Relaxed structures from a DFT study of the aqueous cleavage of the Si-O bond of Si(OSiH3)2(OH)-OSiH3 (a cluster model of SiO2) by NH2O⁻; 3 further explicit waters

They can include metastable forms and fragments. Learned potentials proposed many of the starting structures.

The reactants' complex (18 H, 1 N, 8 O and 4 Si atoms, charge -1, singlet), relaxed in B3LYP-D4 in a continuum of water:
31
pbc="F F F"
O -0.978 0.07 -0.818
Si 0.566 -0.116 -0.535
O 1.536 0.343 -1.774
Si 1.757 1.369 -3.038
O 0.977 -1.67 -0.211
Si 1.286 -2.765 0.972
O 1.054 0.767 0.783
Si 2.4 1.596 1.264
O -2.575 -1.779 0.125
N -2.446 -1.733 1.546
O -1.075 0.406 2.731
O -1.844 0.573 -3.284
O -2.289 1.98 0.57
H -1.96 -1.061 -0.221
H 1.498 0.659 -4.313
H 0.849 2.537 -2.928
H 3.163 1.838 -3.016
H 0.082 -3.596 1.216
H 2.398 -3.639 0.529
H 1.667 -2.076 2.229
H 2.687 2.698 0.314
H 3.57 0.686 1.323
H 2.123 2.147 2.609
H -2.079 -2.648 1.83
H -3.402 -1.692 1.911
H -1.533 -0.368 2.298
H -0.283 0.549 2.18
H -1.512 0.398 -2.358
H -1.778 1.533 -3.391
H -2.045 1.671 1.463
H -1.815 1.324 -0.006

The products' complex (18 H, 1 N, 8 O and 4 Si atoms, charge -1, singlet), relaxed in B3LYP-D4 in a continuum of water:
31
pbc="F F F"
O 0.292 0.547 0.672
Si 0.9 -0.557 -0.291
O 1.031 -2.03 0.408
Si 0.958 -2.901 1.799
O 0.051 -0.753 -1.675
Si -1.365 -0.673 -2.497
O -1.466 -0.325 2.341
Si -2.762 -0.974 1.564
O 2.482 -0.253 -0.743
N 2.679 0.987 -1.449
O 1.958 2.333 1.771
O 0.541 2.642 -2.419
O -1.219 2.537 -0.209
H -0.747 0.057 1.733
H -0.407 -3.449 1.982
H 1.313 -2.057 2.966
H 1.922 -4.021 1.69
H -1.963 -2.028 -2.583
H -1.089 -0.176 -3.866
H -2.322 0.236 -1.824
H -3.684 0.072 1.045
H -2.332 -1.81 0.411
H -3.497 -1.82 2.535
H 3.259 1.557 -0.825
H 3.281 0.737 -2.239
H 2.458 1.858 2.45
H 1.353 1.647 1.376
H 1.247 2.039 -2.079
H -0.123 2.664 -1.695
H -2.066 2.15 -0.478
H -0.682 1.764 0.131

An intermediate (18 H, 1 N, 8 O and 4 Si atoms, charge -1, singlet), relaxed in B3LYP-D4 in a continuum of water:
31
pbc="F F F"
O -0.335 1.95 -0.692
Si -0.224 0.503 0.165
O -1.157 -0.278 -1.169
Si -1.924 0.4 -2.447
O 0.641 1.334 1.478
Si 0.421 1.169 3.088
O -1.41 0.033 1.267
Si -2.801 -0.826 1.152
O -0.712 -2.872 -1.697
N 0.708 -2.72 -1.706
O 2.886 2.703 0.664
O 3.634 0.233 -0.488
O 1.073 -0.533 -0.06
H 0.056 2.697 -0.218
H -0.987 0.979 -3.444
H -2.679 -0.689 -3.126
H -2.904 1.445 -2.055
H 1.533 1.9 3.757
H -0.85 1.768 3.575
H 0.479 -0.244 3.546
H -3.788 -0.19 0.244
H -2.568 -2.223 0.71
H -3.389 -0.865 2.516
H 1.08 -3.558 -1.249
H 1.005 -2.772 -2.686
H 0.964 -1.266 -0.727
H 3.315 1.941 0.219
H 4.192 -0.281 0.115
H 2.706 -0.066 -0.296
H 2.055 2.295 1.003
H -1.022 -1.966 -1.44

An intermediate (18 H, 1 N, 8 O and 4 Si atoms, charge -1, singlet), relaxed in B3LYP-D4 in a continuum of water:
31
pbc="F F F"
O 1.887 -0.299 -1.496
Si 0.588 -0.092 -0.334
O 0.115 1.536 -0.891
Si -0.591 1.907 -2.314
O -0.57 -0.818 -1.468
Si -2.003 -1.524 -1.182
O 0.884 -1.673 0.468
Si 1.582 -3.037 -0.059
O -0.863 0.1 0.878
N -0.686 -0.494 2.119
O 1.694 0.675 0.821
O -0.747 3.304 0.996
O 0.687 1.889 2.971
H 1.552 -0.706 -2.305
H -2.04 1.58 -2.373
H 0.072 1.287 -3.491
H -0.484 3.385 -2.48
H -2.388 -2.276 -2.411
H -3.111 -0.568 -0.91
H -1.977 -2.51 -0.065
H 1.228 -4.141 0.877
H 3.069 -2.951 -0.093
H 1.129 -3.443 -1.418
H -0.278 0.2 2.78
H -1.589 -0.828 2.479
H -0.035 -1.299 1.985
H 2.341 0.028 1.13
H -0.328 4.141 0.751
H -0.407 2.645 0.334
H 1.166 1.465 2.204
H 0.101 2.516 2.498

An intermediate (18 H, 1 N, 8 O and 4 Si atoms, charge -1, singlet), relaxed in B3LYP-D4 in a continuum of water:
31
pbc="F F F"
O 0.699 1.908 -0.552
Si -0.099 0.429 -0.574
O -0.07 -0.611 -1.894
Si -1.109 -0.775 -3.158
O -0.933 -0.151 0.782
Si -2.559 -0.107 1.08
O -1.552 1.212 -1.166
Si -2.012 2.719 -1.567
O 1.42 -0.305 0.043
N 1.442 -1.712 0.252
O 0.488 -0.1 3.251
O 3.796 -2.262 1.566
O 3.024 0.459 2.075
H 1.624 1.865 -0.273
H -1.196 0.453 -3.987
H -2.471 -1.171 -2.726
H -0.561 -1.863 -4.008
H -3.068 1.271 1.279
H -2.747 -0.851 2.352
H -3.344 -0.787 0.024
H -1.938 3.663 -0.419
H -3.428 2.664 -2.02
H -1.2 3.285 -2.677
H 1.262 -2.145 -0.66
H 0.626 -1.939 0.833
H 0.023 -0.142 2.39
H 1.412 0.109 2.998
H 2.928 -2.141 1.068
H 3.593 -2.896 2.27
H 3.504 -0.391 2.133
H 2.446 0.308 1.282

A reactant or product on its own (9 H, 1 N, 4 O and 3 Si atoms, singlet), relaxed in B3LYP-D4 in a continuum of water:
17
pbc="F F F"
N -1.538 -1.161 0.103
O -1.277 -0.666 -1.237
Si 0.059 0.314 -1.199
O 0.317 0.832 -2.718
O 1.372 -0.523 -0.769
Si 2.043 -1.565 0.322
O -0.19 1.556 -0.189
Si -0.692 1.995 1.322
H -1.541 -2.18 0.001
H -2.508 -0.892 0.29
H -0.287 1.479 -3.111
H 3.486 -1.662 0.01
H 1.41 -2.899 0.195
H 1.854 -1.047 1.696
H 0.015 1.191 2.345
H -0.366 3.429 1.492
H -2.155 1.797 1.446
